Relaxed structures: P63/mcm Y5Si3(10-10) on Im-3m W(110)

2 cells of Y5Si3(10-10) on 15 of W(110), with [1-210] along [1-1-1]; the film is strained by +3.3% and −4.8% in the plane and +0.7% along its normal. The learned potential PET-MAD placed the film on the substrate, for up to three pairs of terminations. DFT then relaxed up to 6 Å on each side of the interface, with the rest of the substrate held and the rest of the film rigid, and the same atoms of each slab alone.

The interface (24 Si, 90 W and 40 Y atoms), relaxed in r2SCAN+rVV10:
154
Lattice="-8.2069 0 0 -0.9119 -12.8959 0 0 0 40.32" pbc="T T F"
W -8.206 -11.604 7.133
W -5.47 -11.604 7.133
W -2.735 -11.604 7.133
W -6.382 -9.024 7.133
W -3.647 -9.024 7.133
W -0.911 -9.024 7.133
W -7.294 -6.445 7.133
W -4.559 -6.445 7.133
W -1.823 -6.445 7.133
W -8.206 -3.866 7.133
W -5.47 -3.866 7.133
W -2.735 -3.866 7.133
W -6.382 -1.287 7.133
W -3.647 -1.287 7.133
W -0.911 -1.287 7.133
W -9.118 -12.895 9.285
W -6.382 -12.895 9.285
W -3.646 -12.895 9.285
W -7.294 -10.315 9.285
W -4.558 -10.315 9.285
W -1.823 -10.315 9.285
W -8.206 -7.736 9.285
W -5.47 -7.736 9.285
W -2.734 -7.736 9.285
W -6.382 -5.157 9.285
W -3.646 -5.157 9.285
W -0.911 -5.157 9.285
W -7.294 -2.578 9.285
W -4.558 -2.578 9.285
W -1.823 -2.578 9.285
W -8.207 -11.606 11.512
W -5.471 -11.606 11.512
W -2.736 -11.606 11.512
W -6.383 -9.027 11.512
W -3.647 -9.027 11.512
W -0.912 -9.027 11.512
W -7.295 -6.448 11.512
W -4.559 -6.448 11.512
W -1.824 -6.448 11.512
W -8.207 -3.869 11.512
W -5.471 -3.869 11.512
W -2.736 -3.869 11.512
W -6.383 -1.29 11.512
W -3.647 -1.29 11.512
W -0.912 -1.29 11.512
W -7.295 -10.316 13.745
W -4.551 -10.316 13.749
W -1.831 -10.317 13.749
W -8.212 -7.738 13.743
W -5.467 -7.737 13.741
W -2.737 -7.737 13.748
W -6.386 -5.158 13.741
W -3.649 -5.158 13.741
W -0.911 -5.162 13.746
W -7.292 -2.579 13.74
W -4.56 -2.575 13.746
W -1.822 -2.579 13.741
W -5.466 0.001 13.744
W -2.734 0 13.748
W -0.004 0 13.741
W -8.217 -11.605 15.948
W -6.372 -9.028 15.947
W -2.737 -3.867 15.944
W -5.438 -11.625 15.982
W -2.734 -11.612 16.005
W -3.647 -9.019 16.006
W -0.946 -9.007 15.983
W -4.558 -6.45 15.97
W -7.283 -6.45 15.972
W -1.835 -6.444 15.989
W -8.209 -3.88 15.973
W -5.469 -3.856 15.975
W -6.393 -1.286 15.972
W -3.636 -1.292 15.988
W -0.912 -1.286 15.969
W -7.298 -10.319 17.982
W -6.334 -12.873 18.177
W -9.078 -12.834 18.247
W -4.548 -10.349 18.244
W -1.833 -10.281 18.245
W -8.253 -7.754 18.176
W -5.511 -7.807 18.244
W -6.384 -5.213 18.169
W -0.85 -5.161 18.189
W -3.632 -5.08 18.163
W -4.62 -2.567 18.2
W -1.839 -2.645 18.161
W -7.294 -2.534 18.168
W -2.799 -7.676 18.272
W -2.67 -0.052 18.263
Si -4.711 -6.164 20.11
Si -0.712 -1.628 20.118
Si -4.975 -11.997 20.245
Si -1.382 -8.628 20.243
Y -7.276 -10.307 20.718
Y -6.723 -3.867 20.745
Y -7.186 -7.069 20.915
Y -6.471 -0.661 20.911
Y -2.235 -11.783 21.048
Y -4.11 -8.87 21.05
Y -1.98 -5.661 20.973
Y -3.45 -2.024 20.985
Y -5.234 -11.851 23.122
Si -8.244 -11.798 23.115
Si -6.301 -8.828 23.116
Y -1.111 -8.779 23.12
Y -4.81 -5.502 23.075
Si -7.824 -5.315 23.107
Si -5.801 -2.396 23.12
Y -0.605 -2.255 23.065
Y -2.275 -11.954 24.844
Y -1.836 -5.505 24.821
Y -3.582 -2.238 24.826
Y -4.064 -8.691 24.852
Y -7.274 -10.313 25.548
Y -7.038 -7.09 25.471
Y -6.818 -3.865 25.548
Y -6.582 -0.643 25.471
Si -4.903 -11.97 25.965
Si -1.43 -8.648 25.963
Si -4.448 -5.522 25.965
Si -0.974 -2.2 25.963
Si -9.01 -11.983 27.503
Si -5.531 -8.652 27.508
Si -8.554 -5.535 27.503
Si -5.075 -2.204 27.508
Y -3.164 -10.314 27.922
Y -2.708 -3.866 27.922
Y -2.944 -7.091 27.995
Y -2.488 -0.643 27.995
Y -6.392 -11.947 28.616
Y -8.152 -8.685 28.617
Y -5.936 -5.499 28.616
Y -7.696 -2.237 28.617
Y -1.156 -11.9 30.38
Si -4.189 -11.82 30.415
Si -2.15 -8.808 30.414
Y -5.184 -8.739 30.384
Y -0.7 -5.452 30.38
Si -3.733 -5.372 30.415
Si -1.694 -2.36 30.414
Y -4.728 -2.291 30.384
Y -8.097 -8.649 32.344
Y -7.641 -2.201 32.344
Y -6.447 -12 32.351
Y -5.991 -5.552 32.351
Y -2.936 -7.089 32.686
Y -2.48 -0.641 32.686
Y -3.168 -10.312 32.838
Y -2.712 -3.864 32.838
Si -0.963 -12.113 33.199
Si -5.373 -8.509 33.202
Si -0.507 -5.665 33.199
Si -4.917 -2.061 33.202

The strained slab of P63/mcm Y5Si3(10-10) alone (24 Si and 40 Y atoms), relaxed in r2SCAN+rVV10:
64
Lattice="-8.2069 0 0 -0.9119 -12.8959 0 0 0 26.88" pbc="T T F"
Si -5.022 -12.142 6.972
Si -1.212 -8.501 6.972
Si -4.566 -5.692 6.973
Si -0.757 -2.053 6.971
Y -7.214 -10.312 7.278
Y -6.759 -3.864 7.279
Y -6.998 -7.088 7.581
Y -6.543 -0.641 7.58
Y -2.271 -11.975 7.822
Y -3.962 -8.624 7.829
Y -1.814 -5.528 7.822
Y -3.507 -2.178 7.829
Y -5.181 -11.872 9.772
Si -8.209 -11.778 9.784
Si -6.232 -8.841 9.786
Y -1.054 -8.751 9.772
Y -4.724 -5.422 9.772
Si -7.753 -5.33 9.784
Si -5.777 -2.392 9.786
Y -0.599 -2.302 9.771
Y -2.222 -11.947 11.537
Y -4.013 -8.68 11.54
Y -1.766 -5.499 11.538
Y -3.558 -2.232 11.541
Y -6.988 -7.085 12.176
Y -6.532 -0.637 12.176
Y -7.224 -10.308 12.254
Y -6.768 -3.86 12.254
Si -4.853 -11.964 12.67
Si -1.38 -8.643 12.668
Si -4.397 -5.516 12.67
Si -0.924 -2.195 12.668
Si -8.96 -11.977 14.208
Si -5.481 -8.647 14.213
Si -8.504 -5.529 14.208
Si -5.025 -2.199 14.213
Y -3.114 -10.309 14.627
Y -2.658 -3.861 14.627
Y -2.894 -7.086 14.7
Y -2.438 -0.638 14.7
Y -6.342 -11.942 15.321
Y -8.102 -8.68 15.323
Y -5.886 -5.494 15.321
Y -7.646 -2.232 15.323
Y -1.106 -11.895 17.086
Si -4.139 -11.815 17.121
Si -2.1 -8.803 17.119
Y -5.134 -8.733 17.09
Si -3.683 -5.367 17.121
Y -0.65 -5.447 17.086
Si -1.644 -2.355 17.119
Y -4.678 -2.285 17.09
Y -8.047 -8.643 19.05
Y -7.591 -2.195 19.05
Y -6.397 -11.995 19.056
Y -5.941 -5.547 19.056
Y -2.886 -7.084 19.392
Y -2.43 -0.636 19.392
Y -3.118 -10.307 19.543
Y -2.662 -3.859 19.543
Si -0.913 -12.107 19.905
Si -5.323 -8.504 19.907
Si -0.457 -5.659 19.905
Si -4.867 -2.055 19.907

The interface (24 Si, 90 W and 40 Y atoms), relaxed in r2SCAN+rVV10:
154
Lattice="-8.2069 0 0 -0.9119 -12.8959 0 0 0 40.32" pbc="T T F"
W -8.206 -11.604 7.175
W -5.47 -11.604 7.175
W -2.735 -11.604 7.175
W -6.382 -9.024 7.175
W -3.647 -9.024 7.175
W -0.911 -9.024 7.175
W -7.294 -6.445 7.175
W -4.559 -6.445 7.175
W -1.823 -6.445 7.175
W -8.206 -3.866 7.175
W -5.47 -3.866 7.175
W -2.735 -3.866 7.175
W -6.382 -1.287 7.175
W -3.647 -1.287 7.175
W -0.911 -1.287 7.175
W -9.118 -12.895 9.326
W -6.382 -12.895 9.326
W -3.646 -12.895 9.326
W -7.294 -10.315 9.326
W -4.558 -10.315 9.326
W -1.823 -10.315 9.326
W -8.206 -7.736 9.326
W -5.47 -7.736 9.326
W -2.734 -7.736 9.326
W -6.382 -5.157 9.326
W -3.646 -5.157 9.326
W -0.911 -5.157 9.326
W -7.294 -2.578 9.326
W -4.558 -2.578 9.326
W -1.823 -2.578 9.326
W -8.207 -11.606 11.555
W -5.471 -11.606 11.555
W -2.736 -11.606 11.555
W -6.383 -9.027 11.555
W -3.647 -9.027 11.555
W -0.912 -9.027 11.555
W -7.295 -6.448 11.555
W -4.559 -6.448 11.555
W -1.824 -6.448 11.555
W -8.207 -3.869 11.555
W -5.471 -3.869 11.555
W -2.736 -3.869 11.555
W -6.383 -1.29 11.555
W -3.647 -1.29 11.555
W -0.912 -1.29 11.555
W -7.296 -10.324 13.782
W -4.565 -10.325 13.79
W -1.827 -10.321 13.787
W -8.21 -7.738 13.781
W -5.473 -7.738 13.772
W -2.737 -7.742 13.774
W -6.387 -5.152 13.782
W -3.647 -5.155 13.781
W -0.91 -5.149 13.778
W -7.287 -2.574 13.798
W -4.559 -2.575 13.791
W -1.823 -2.575 13.793
W -8.206 -0.002 13.794
W -5.47 -0.003 13.804
W -2.735 -0.004 13.796
W -8.2 -11.593 16.016
W -5.465 -11.606 16.037
W -2.746 -11.61 16.032
W -6.396 -9.031 16.011
W -3.643 -9.034 15.999
W -0.91 -9.017 16
W -4.568 -6.455 15.974
W -7.305 -6.436 15.99
W -1.823 -6.444 16.015
W -8.211 -3.864 16.024
W -5.471 -3.864 16.043
W -2.747 -3.875 16.001
W -6.37 -1.3 16.049
W -3.647 -1.299 16.043
W -0.9 -1.288 16.024
W -5.497 -7.737 18.126
W -9.083 -12.891 18.182
W -3.615 -12.872 18.242
W -1.843 -10.287 18.249
W -7.259 -10.241 18.186
W -2.71 -7.711 18.165
W -6.406 -5.178 18.209
W -3.703 -5.249 18.237
W -0.98 -5.191 18.189
W -1.813 -2.592 18.233
W -6.372 -12.889 18.3
W -4.585 -10.324 18.27
W -8.193 -7.677 18.277
W -4.576 -2.666 18.25
W -7.264 -2.56 18.297
Si -2.621 -4.146 20.214
Si -0.671 -1.403 20.24
Si -3.125 -11.23 20.328
Si -1.297 -8.558 20.269
Y -8.325 -11.383 20.596
Y -4.188 -8.366 20.573
Y -7.952 -4.289 20.604
Y -3.66 -1.319 20.627
Y -7.203 -7.881 21.946
Y -4.903 -4.803 21.896
Y -5.334 -11.281 22.107
Y -6.684 -1.428 22.069
Y -1.962 -6.36 22.396
Y -2.359 -12.802 22.905
Y -2.127 -9.574 22.972
Y -1.782 -3.151 22.985
Si -4.572 -7.84 23.292
Si -7.521 -4.871 23.301
Si -7.963 -11.239 23.355
Si -4.098 -1.429 23.375
Si -8.626 -7.798 24.708
Si -3.462 -4.917 24.708
Si -3.917 -11.246 24.817
Si -8.155 -1.483 24.811
Y -6.263 -9.574 25.21
Y -5.807 -3.126 25.21
Y -6.498 -12.799 25.283
Y -6.042 -6.351 25.283
Y -1.278 -11.202 25.915
Y -3.047 -7.944 25.917
Y -0.822 -4.754 25.915
Y -2.591 -1.495 25.917
Y -4.262 -11.158 27.702
Si -7.23 -11.11 27.702
Y -8.27 -7.992 27.704
Si -5.303 -8.034 27.702
Si -6.774 -4.662 27.702
Y -3.806 -4.71 27.702
Si -4.847 -1.585 27.702
Y -7.814 -1.544 27.704
Y -1.272 -11.205 29.477
Y -3.052 -7.956 29.477
Y -0.817 -4.757 29.477
Y -2.596 -1.508 29.477
Y -6.485 -12.795 30.098
Y -6.029 -6.347 30.098
Y -6.27 -9.57 30.197
Y -5.814 -3.123 30.197
Si -3.896 -11.224 30.601
Si -8.636 -7.903 30.6
Si -3.44 -4.777 30.601
Si -8.18 -1.455 30.6
Si -7.985 -11.273 32.221
Si -4.548 -7.889 32.221
Si -7.529 -4.825 32.221
Si -4.093 -1.441 32.221
Y -2.157 -9.572 32.501
Y -1.701 -3.124 32.501
Y -2.398 -12.796 32.56
Y -1.942 -6.348 32.56
Y -5.335 -11.219 33.137
Y -7.196 -7.892 33.134
Y -4.879 -4.771 33.137
Y -6.74 -1.445 33.134

The strained slab of P63/mcm Y5Si3(10-10) alone (24 Si and 40 Y atoms), relaxed in r2SCAN+rVV10:
64
Lattice="-8.2069 0 0 -0.9119 -12.8959 0 0 0 25.92" pbc="T T F"
Y -8.681 -11.052 6.511
Y -3.855 -8.127 6.509
Y -8.223 -4.581 6.509
Y -3.396 -1.656 6.511
Si -3.238 -11.09 6.752
Si -1.092 -8.085 6.75
Si -2.779 -4.627 6.75
Si -0.632 -1.621 6.752
Y -5.384 -11.241 8.423
Y -7.151 -7.927 8.421
Y -4.927 -4.792 8.42
Y -6.693 -1.478 8.423
Y -2.387 -12.803 8.993
Y -1.931 -6.355 8.981
Y -2.168 -9.58 9.174
Y -1.714 -3.131 9.174
Si -8.001 -11.254 9.394
Si -4.533 -7.897 9.392
Si -7.545 -4.804 9.392
Si -4.076 -1.447 9.395
Si -3.906 -11.267 11.061
Si -8.629 -7.896 11.06
Si -3.449 -4.821 11.059
Si -8.172 -1.45 11.062
Y -6.263 -9.578 11.445
Y -5.807 -3.13 11.445
Y -6.498 -12.802 11.518
Y -6.043 -6.354 11.518
Y -1.278 -11.205 12.15
Y -3.047 -7.947 12.152
Y -0.822 -4.757 12.15
Y -2.591 -1.499 12.152
Y -4.263 -11.161 13.937
Si -7.23 -11.113 13.937
Y -8.271 -7.996 13.939
Si -5.303 -8.037 13.937
Si -6.774 -4.665 13.937
Y -3.807 -4.713 13.937
Si -4.847 -1.589 13.937
Y -7.814 -1.548 13.939
Y -1.273 -11.209 15.712
Y -3.052 -7.96 15.711
Y -0.817 -4.761 15.712
Y -2.596 -1.512 15.711
Y -6.485 -12.799 16.333
Y -6.029 -6.351 16.333
Y -6.27 -9.574 16.432
Y -5.814 -3.126 16.432
Si -3.896 -11.228 16.836
Si -8.636 -7.906 16.835
Si -3.44 -4.78 16.836
Si -8.18 -1.458 16.835
Si -7.985 -11.276 18.456
Si -4.549 -7.892 18.456
Si -7.529 -4.828 18.456
Si -4.093 -1.444 18.456
Y -2.157 -9.575 18.736
Y -1.701 -3.127 18.736
Y -2.398 -12.8 18.795
Y -1.942 -6.352 18.795
Y -5.335 -11.222 19.372
Y -7.196 -7.896 19.369
Y -4.879 -4.774 19.372
Y -6.74 -1.448 19.369

The interface (24 Si, 90 W and 40 Y atoms), relaxed in r2SCAN+rVV10:
154
Lattice="-8.2069 0 0 -0.9119 -12.8959 0 0 0 40.32" pbc="T T F"
W -8.206 -11.604 7.035
W -5.47 -11.604 7.035
W -2.735 -11.604 7.035
W -6.382 -9.024 7.035
W -3.647 -9.024 7.035
W -0.911 -9.024 7.035
W -7.294 -6.445 7.035
W -4.559 -6.445 7.035
W -1.823 -6.445 7.035
W -8.206 -3.866 7.035
W -5.47 -3.866 7.035
W -2.735 -3.866 7.035
W -6.382 -1.287 7.035
W -3.647 -1.287 7.035
W -0.911 -1.287 7.035
W -9.118 -12.895 9.186
W -6.382 -12.895 9.186
W -3.646 -12.895 9.186
W -7.294 -10.315 9.186
W -4.558 -10.315 9.186
W -1.823 -10.315 9.186
W -8.206 -7.736 9.186
W -5.47 -7.736 9.186
W -2.734 -7.736 9.186
W -6.382 -5.157 9.186
W -3.646 -5.157 9.186
W -0.911 -5.157 9.186
W -7.294 -2.578 9.186
W -4.558 -2.578 9.186
W -1.823 -2.578 9.186
W -8.207 -11.606 11.414
W -5.471 -11.606 11.414
W -2.736 -11.606 11.414
W -6.383 -9.027 11.414
W -3.647 -9.027 11.414
W -0.912 -9.027 11.414
W -7.295 -6.448 11.414
W -4.559 -6.448 11.414
W -1.824 -6.448 11.414
W -8.207 -3.869 11.414
W -5.471 -3.869 11.414
W -2.736 -3.869 11.414
W -6.383 -1.29 11.414
W -3.647 -1.29 11.414
W -0.912 -1.29 11.414
W -3.643 -12.891 13.632
W -7.306 -10.315 13.64
W -4.565 -10.313 13.64
W -1.823 -10.313 13.641
W -5.472 -7.737 13.638
W -2.739 -7.731 13.646
W -3.644 -5.155 13.645
W -0.906 -5.158 13.647
W -7.291 -2.58 13.649
W -4.565 -2.585 13.639
W -8.201 -0.008 13.647
W -5.474 -0.006 13.646
W -8.214 -7.734 13.652
W -6.394 -5.155 13.655
W -1.812 -2.579 13.661
W -2.72 -11.609 15.84
W -8.22 -11.611 15.894
W -5.498 -11.608 15.861
W -6.414 -9.03 15.857
W -3.655 -9.029 15.872
W -0.944 -9.016 15.88
W -7.288 -6.447 15.871
W -4.564 -6.446 15.857
W -1.832 -6.443 15.88
W -8.196 -3.862 15.938
W -5.463 -3.872 15.871
W -2.705 -3.851 15.867
W -6.392 -1.279 15.904
W -3.636 -1.293 15.851
W -0.889 -1.313 15.897
W -2.725 -0.056 17.903
W -4.601 -10.397 17.995
W -7.3 -10.255 18.037
W -3.636 -5.146 18.035
W -4.509 -2.479 17.958
W -1.888 -10.359 18.142
W -5.517 -7.775 18.06
W -8.269 -7.733 18.083
W -2.821 -7.737 18.115
W -6.345 -5.161 18.147
W -0.857 -5.132 18.082
W -9.059 -12.849 18.154
W -6.377 -12.81 18.2
W -7.233 -2.563 18.165
W -1.761 -2.599 18.349
Si -4.772 -6.327 20.015
Si -1.412 -8.754 20.06
Y -2.934 -12.797 20.552
Y -4.222 -9.348 20.592
Y -2.075 -5.995 20.606
Y -4.417 -3.428 20.556
Y -8.007 -10.89 20.834
Y -7.716 -4.161 20.819
Y -6.888 -1.094 20.939
Y -7.177 -7.441 20.952
Si -1.812 -2.686 21.449
Si -5.506 -12.203 21.586
Si -1.455 -12.408 23.02
Si -6.201 -9.261 23.004
Si -5.791 -2.895 23.091
Si -0.959 -6.134 23.162
Y -3.822 -7.489 23.515
Y -3.36 -1.135 23.521
Y -3.817 -10.816 23.607
Y -3.202 -4.298 23.615
Y -0.726 -9.03 23.905
Y -0.226 -2.486 24.028
Y -7.078 -12.213 24.136
Y -6.611 -5.688 24.191
Si -4.813 -12.266 25.954
Y -1.846 -12.315 25.954
Si -2.886 -9.19 25.954
Y -5.854 -9.149 25.956
Y -1.39 -5.867 25.954
Si -4.357 -5.818 25.954
Y -5.398 -2.701 25.956
Si -2.43 -2.742 25.954
Y -7.069 -12.362 27.741
Y -8.839 -9.11 27.743
Y -6.613 -5.914 27.741
Y -8.383 -2.662 27.743
Y -3.853 -10.73 28.448
Y -3.617 -7.507 28.37
Y -3.397 -4.282 28.448
Y -3.161 -1.059 28.37
Si -1.496 -12.415 28.842
Si -6.204 -9.036 28.84
Si -1.04 -5.967 28.842
Si -5.748 -2.588 28.84
Si -5.586 -12.417 30.476
Si -2.114 -9.046 30.485
Si -5.13 -5.969 30.476
Si -1.657 -2.598 30.485
Y -7.951 -10.73 30.69
Y -7.495 -4.282 30.69
Y -7.726 -7.507 30.932
Y -7.27 -1.059 30.932
Y -2.964 -12.393 31.493
Y -4.74 -9.074 31.494
Y -2.508 -5.945 31.493
Y -4.284 -2.626 31.494
Si -9.018 -12.215 33.162
Si -6.895 -9.254 33.163
Si -8.562 -5.767 33.162
Si -6.439 -2.806 33.163
Y -6.231 -12.133 33.343
Y -1.473 -9.325 33.346
Y -5.775 -5.684 33.343
Y -1.017 -2.877 33.346

The strained slab of P63/mcm Y5Si3(10-10) alone (24 Si and 40 Y atoms), relaxed in r2SCAN+rVV10:
64
Lattice="-8.2069 0 0 -0.9119 -12.8959 0 0 0 25.92" pbc="T T F"
Y -2.898 -12.718 6.547
Y -2.444 -6.274 6.548
Y -4.781 -9.449 6.555
Y -4.323 -2.996 6.555
Y -8.134 -10.788 7.072
Y -7.682 -4.34 7.072
Y -7.471 -7.558 7.166
Y -7.017 -1.111 7.168
Si -5.532 -12.274 7.464
Si -2.155 -9.04 7.511
Si -5.077 -5.821 7.466
Si -1.698 -2.587 7.513
Si -1.475 -12.61 9.09
Si -6.216 -9.352 9.101
Si -1.018 -6.162 9.09
Si -5.76 -2.906 9.101
Y -3.69 -10.821 9.524
Y -3.232 -4.372 9.523
Y -3.782 -7.599 9.559
Y -3.326 -1.151 9.56
Y -7.062 -12.264 10.191
Y -8.843 -9.056 10.184
Y -6.606 -5.816 10.191
Y -8.385 -2.608 10.185
Y -1.844 -12.373 11.992
Si -4.811 -12.325 11.992
Y -5.852 -9.207 11.994
Si -2.884 -9.249 11.992
Si -4.355 -5.877 11.992
Y -1.388 -5.925 11.992
Y -5.396 -2.759 11.994
Si -2.428 -2.801 11.992
Y -7.066 -12.421 13.779
Y -8.837 -9.169 13.78
Y -6.611 -5.973 13.779
Y -8.381 -2.721 13.78
Y -3.615 -7.566 14.408
Y -3.159 -1.118 14.408
Y -3.851 -10.789 14.486
Y -3.395 -4.34 14.486
Si -1.494 -12.473 14.88
Si -6.202 -9.095 14.878
Si -1.038 -6.025 14.88
Si -5.746 -2.647 14.878
Si -5.584 -12.476 16.514
Si -2.111 -9.105 16.523
Si -5.128 -6.028 16.514
Si -1.655 -2.657 16.523
Y -7.949 -10.789 16.728
Y -7.493 -4.341 16.728
Y -7.724 -7.565 16.97
Y -7.268 -1.117 16.97
Y -2.962 -12.451 17.531
Y -4.738 -9.132 17.532
Y -2.506 -6.003 17.531
Y -4.282 -2.684 17.532
Si -9.015 -12.273 19.2
Si -6.893 -9.313 19.201
Si -8.559 -5.825 19.2
Si -6.437 -2.865 19.201
Y -6.229 -12.191 19.381
Y -1.471 -9.383 19.384
Y -5.773 -5.743 19.381
Y -1.015 -2.935 19.384
